Relaxed structures: P4/nmm ZrSiS(001) on F-43m GaP(100)

5 cells of ZrSiS(001) on 4 of GaP(100), with [2-10] along [01-1]; the film is strained by −3.0% and −3.0% in the plane and +3.2% along its normal. The learned potential PET-MAD placed the film on the substrate, for up to three pairs of terminations. DFT then relaxed up to 6 Å on each side of the interface, with the rest of the substrate held and the rest of the film rigid, and the same atoms of each slab alone.

The interface (28 Ga, 28 P, 20 S, 20 Si and 20 Zr atoms), relaxed in r2SCAN+rVV10:
116
Lattice="0 7.6854 0 -7.6854 0 0 0 0 48" pbc="T T F"
Ga -5.764 1.923 6.823
Ga -1.921 5.766 6.823
P -1.918 0.254 6.953
P -1.916 3.591 6.953
P -5.761 4.096 6.953
P -5.759 7.434 6.953
Ga -7.683 3.841 8.401
Ga -3.838 3.842 8.4
Ga -7.681 7.685 8.4
Ga -3.84 7.684 8.401
P -7.679 1.92 9.785
P -3.845 1.92 9.784
P -3.836 5.762 9.785
P -0.002 5.763 9.784
Ga -5.759 1.921 11.14
Ga -1.92 1.922 11.132
Ga -5.763 5.765 11.132
Ga -1.917 5.763 11.14
P -5.764 0 12.493
P -1.921 0 12.493
P -5.764 3.843 12.493
P -1.921 3.843 12.493
Ga -3.843 0 13.852
Ga 0 0 13.852
Ga -3.843 3.843 13.852
Ga 0 3.843 13.852
P -3.843 1.921 15.21
P 0 1.921 15.21
P -3.843 5.764 15.21
P 0 5.764 15.21
Ga -5.764 1.921 16.569
Ga -1.921 1.921 16.569
Ga -5.764 5.764 16.569
Ga -1.921 5.764 16.569
P -5.764 0 17.927
P -1.921 0 17.927
P -5.764 3.843 17.927
P -1.921 3.843 17.927
Ga -7.679 0.02 19.295
Ga -3.843 0.008 19.285
Ga -3.849 3.824 19.295
Ga 0 3.836 19.285
P -7.673 5.765 20.62
P -3.856 5.765 20.62
P -7.676 1.936 20.67
P -3.852 1.908 20.671
Ga -1.921 1.921 22.036
Ga -5.765 5.766 22.012
Ga -1.922 5.766 21.96
Ga -5.764 1.923 22.076
P -2.12 3.879 23.413
P -1.723 7.651 23.414
P -5.442 3.872 23.469
P -6.086 7.661 23.47
Ga -7.626 4.038 23.894
Ga -3.903 7.494 23.897
S -7.343 4.986 26.419
S -4.186 6.558 26.42
S -1.14 0.409 26.54
S -5.764 1.929 26.498
S -2.704 3.451 26.541
Zr -3.457 1.176 27.545
Zr -0.387 2.683 27.545
Zr -4.992 4.225 27.493
Zr -1.921 5.772 27.526
Zr -6.537 7.319 27.493
Si -4.996 0.387 29.701
Si -7.297 1.159 29.708
Si -1.922 1.929 29.717
Si -4.232 2.7 29.708
Si -6.533 3.472 29.701
Si -1.154 4.239 29.711
Si -3.464 5.004 29.696
Si -5.765 5.772 29.684
Si -0.379 6.541 29.696
Si -2.689 7.306 29.711
Zr -1.153 0.392 31.906
Zr -5.764 1.929 31.906
Zr -2.69 3.467 31.906
Zr -7.302 5.004 31.906
Zr -4.227 6.541 31.906
S -3.459 1.162 32.849
S -0.385 2.699 32.849
S -4.996 4.236 32.849
S -1.922 5.773 32.849
S -6.533 7.31 32.849
S -1.153 0.389 34.927
S -5.764 1.926 34.927
S -2.69 3.463 34.927
S -7.301 5 34.927
S -4.227 6.537 34.927
Zr -3.458 1.156 35.872
Zr -0.384 2.693 35.872
Zr -4.995 4.231 35.872
Zr -1.921 5.768 35.872
Zr -6.533 7.305 35.872
Si -4.994 0.39 38.054
Si -7.299 1.158 38.053
Si -1.92 1.927 38.054
Si -4.225 2.695 38.053
Si -6.532 3.464 38.054
Si -1.151 4.232 38.053
Si -3.457 5.001 38.054
Si -5.762 5.769 38.053
Si -0.383 6.538 38.054
Si -2.688 7.306 38.053
Zr -1.148 0.394 40.236
Zr -5.759 1.931 40.236
Zr -2.685 3.468 40.236
Zr -7.296 5.005 40.236
Zr -4.222 6.542 40.236
S -3.454 1.161 41.248
S -0.38 2.699 41.248
S -4.991 4.236 41.248
S -1.917 5.773 41.248
S -6.528 7.31 41.248

The strained slab of P4/nmm ZrSiS(001) alone (20 S, 20 Si and 20 Zr atoms), relaxed in r2SCAN+rVV10:
60
Lattice="0 7.6854 0 -7.6854 0 0 0 0 28" pbc="T T F"
S -1.153 0.393 6.601
S -5.764 1.93 6.601
S -2.69 3.467 6.601
S -7.301 5.005 6.601
S -4.227 6.542 6.601
Zr -3.459 1.162 7.629
Zr -0.384 2.699 7.629
Zr -4.996 4.236 7.629
Zr -1.921 5.773 7.629
Zr -6.533 7.31 7.629
Si -4.995 0.392 9.818
Si -7.301 1.161 9.818
Si -1.921 1.929 9.818
Si -4.227 2.699 9.818
Si -6.533 3.467 9.818
Si -1.153 4.236 9.818
Si -3.458 5.004 9.818
Si -5.764 5.773 9.818
Si -0.384 6.541 9.818
Si -2.69 7.31 9.818
Zr -1.153 0.392 12.02
Zr -5.764 1.929 12.02
Zr -2.689 3.466 12.02
Zr -7.301 5.003 12.02
Zr -4.227 6.54 12.02
S -3.458 1.161 12.964
S -0.384 2.698 12.964
S -4.996 4.235 12.964
S -1.921 5.772 12.964
S -6.533 7.309 12.964
S -1.152 0.388 15.041
S -5.763 1.925 15.041
S -2.689 3.462 15.041
S -7.3 4.999 15.041
S -4.226 6.536 15.041
Zr -3.458 1.156 15.987
Zr -0.383 2.693 15.987
Zr -4.995 4.23 15.987
Zr -1.92 5.767 15.987
Zr -6.532 7.304 15.987
Si -4.994 0.389 18.169
Si -7.298 1.157 18.168
Si -1.92 1.926 18.169
Si -4.224 2.694 18.168
Si -6.531 3.463 18.169
Si -1.15 4.231 18.168
Si -3.457 5.001 18.169
Si -5.761 5.768 18.168
Si -0.382 6.538 18.169
Si -2.687 7.305 18.168
Zr -1.147 0.393 20.351
Zr -5.758 1.93 20.351
Zr -2.684 3.467 20.351
Zr -7.295 5.004 20.351
Zr -4.221 6.541 20.351
S -3.453 1.161 21.363
S -0.379 2.698 21.363
S -4.99 4.235 21.363
S -1.916 5.772 21.363
S -6.527 7.309 21.363

The interface (28 Ga, 28 P, 20 S, 20 Si and 20 Zr atoms), relaxed in r2SCAN+rVV10:
116
Lattice="0 7.6854 0 -7.6854 0 0 0 0 50.4" pbc="T T F"
P -1.919 3.831 7.338
P -5.761 7.674 7.338
Ga -4.31 -0.001 9.035
Ga -3.376 3.841 9.031
Ga -0.467 3.842 9.035
Ga -7.219 7.684 9.031
P -7.683 1.92 10.313
P -3.843 1.922 10.313
P -3.841 5.763 10.313
P 0 5.765 10.313
Ga -5.763 1.947 11.693
Ga -1.92 1.894 11.691
Ga -5.763 5.737 11.691
Ga -1.92 5.79 11.693
P -1.922 3.842 13.035
P -5.765 7.684 13.035
P -5.765 3.842 13.062
P -1.922 7.685 13.062
Ga -3.843 0 14.401
Ga 0 0 14.401
Ga -3.843 3.843 14.401
Ga 0 3.843 14.401
P -3.843 1.921 15.76
P 0 1.921 15.76
P -3.843 5.764 15.76
P 0 5.764 15.76
Ga -5.764 1.921 17.119
Ga -1.921 1.921 17.119
Ga -5.764 5.764 17.119
Ga -1.921 5.764 17.119
P -5.764 0 18.477
P -1.921 0 18.477
P -5.764 3.843 18.477
P -1.921 3.843 18.477
Ga -3.843 0 19.836
Ga 0 0 19.836
Ga -3.843 3.843 19.836
Ga 0 3.843 19.836
P -7.665 1.922 21.192
P -3.841 1.923 21.208
P -7.682 5.76 21.206
P -3.882 5.764 21.17
Ga -1.899 1.932 22.547
Ga -1.967 5.761 22.497
Ga -5.762 1.913 22.591
Ga -5.76 5.76 22.593
P -1.986 3.886 23.903
P -1.94 7.649 23.865
P -5.671 3.843 23.978
P -5.641 7.665 23.991
Ga -7.663 0.343 25.045
Ga 0 3.516 25.047
Ga -3.702 0.437 25.437
Ga -3.776 3.351 25.472
P -0.68 1.924 26.484
P -3.36 5.694 26.533
S -7.404 4.481 28.303
S -5.857 1.324 28.366
S -2.892 2.888 28.42
S -4.38 5.937 28.413
S -1.317 7.474 28.417
Zr -0.516 2.123 29.311
Zr -3.588 0.594 29.426
Zr -5.167 3.611 29.419
Zr -2.065 5.181 29.359
Zr -6.721 6.746 29.405
Si -7.452 0.581 31.58
Si -2.061 1.356 31.578
Si -4.376 2.112 31.599
Si -6.691 2.878 31.573
Si -1.298 3.648 31.565
Si -3.601 4.423 31.573
Si -5.912 5.185 31.578
Si -0.537 5.95 31.581
Si -2.836 6.724 31.581
Si -5.146 7.488 31.574
Zr -5.911 1.344 33.78
Zr -2.837 2.882 33.78
Zr -7.448 4.419 33.78
Zr -4.374 5.956 33.78
Zr -1.299 7.493 33.78
S -3.605 0.577 34.723
S -0.531 2.114 34.723
S -5.142 3.651 34.723
S -2.068 5.188 34.723
S -6.68 6.725 34.723
S -5.91 1.341 36.801
S -2.836 2.878 36.801
S -7.447 4.415 36.801
S -4.373 5.952 36.801
S -1.299 7.489 36.801
Zr -3.604 0.571 37.747
Zr -0.53 2.108 37.747
Zr -5.141 3.645 37.747
Zr -2.067 5.183 37.747
Zr -6.679 6.72 37.747
Si -7.445 0.573 39.928
Si -2.066 1.342 39.929
Si -4.371 2.11 39.928
Si -6.678 2.879 39.929
Si -1.297 3.647 39.928
Si -3.604 4.416 39.929
Si -5.908 5.184 39.928
Si -0.529 5.953 39.929
Si -2.834 6.721 39.928
Si -5.141 7.49 39.929
Zr -5.905 1.346 42.111
Zr -2.831 2.883 42.111
Zr -7.442 4.42 42.111
Zr -4.368 5.957 42.111
Zr -1.294 7.494 42.111
S -3.6 0.576 43.123
S -0.526 2.114 43.123
S -5.137 3.651 43.123
S -2.063 5.188 43.123
S -6.674 6.725 43.123
